Relaxed crystal structures

Mg2GaPN4 (Pc), relaxed in vdW-DF-cx:
{"group": "Pn", "cell": {"a": 6.491, "b": 5.39, "c": 5.089, "beta": 89.83}, "sites": [["Mg", "2a", 0.75, 0.1725, 0], ["Mg", "2a", 0.4956, 0.6563, 0.002], ["Ga", "2a", 0.2444, 0.1784, -0.0059], ["P", "2a", -0.0037, 0.6797, -0.0089], ["N", "2a", 0.0076, 0.3839, 0.0886], ["N", "2a", 0.4857, 0.3048, 0.1658], ["N", "2a", 0.2088, 0.829, 0.0908], ["N", "2a", 0.7833, 0.8066, 0.1128]]}
